Relaxed surfaces of MgTiN2 (R32)

Miller indices refer to the conventional cell with roughly a = 6.0 Å, c = 14.9 Å. A slab's termination, or an adsorbate's site, needn't be the most stable one. Unless it was free, the lattice is the bulk crystal's, which may come from another functional.

A (01-12) slab (12 Mg, 24 N and 12 Ti atoms), relaxed in r2SCAN with the first 16 atoms held:
48
Lattice="6.0266 0 0 0 6.0769 0 0 0 25.5357" pbc="T T F"
Ti 4.558 4.671 11.635
N 3.013 6.066 11.629
N 5.995 6.073 11.629
Mg 1.494 1.582 11.707
Mg 4.508 1.607 11.672
N 0 3.2 11.75
N 2.982 3.193 11.749
Ti 1.545 4.595 11.744
Mg 0 0.1 13.829
Mg 3.038 0.1 13.829
Ti 3.013 3.139 13.829
Ti 5.95 3.139 13.829
N 1.526 4.591 13.751
N 4.532 4.559 13.796
N 1.526 1.686 13.907
N 4.532 1.718 13.862
N 6.008 2.949 7.35
N 2.987 2.953 7.357
Mg 1.474 4.56 7.375
Mg 4.487 4.554 7.383
N 2.967 0.11 7.483
N 5.973 0.102 7.492
Ti 1.585 1.613 7.526
Ti 4.593 1.598 7.546
N 1.535 1.492 9.481
N 4.553 1.508 9.474
Ti 2.956 6.06 9.509
Ti 6.011 6.071 9.498
Mg 0.024 3.09 9.559
Mg 3.021 3.088 9.561
N 1.513 4.694 9.593
N 4.526 4.677 9.617
N 3.001 3.088 15.908
N 6.025 3.084 15.908
Mg 1.491 4.685 15.944
N 2.988 0.199 16.04
N 5.99 0.195 16.039
Ti 1.542 1.713 15.969
Ti 4.556 1.698 16.05
Mg 4.502 4.681 15.975
Ti 2.921 0.104 17.981
Ti 5.963 0.077 17.983
N 4.568 1.596 18.013
N 1.557 1.583 18.054
Mg 0.042 3.209 18.138
Mg 3.037 3.22 18.139
N 1.526 4.82 18.147
N 4.547 4.821 18.179
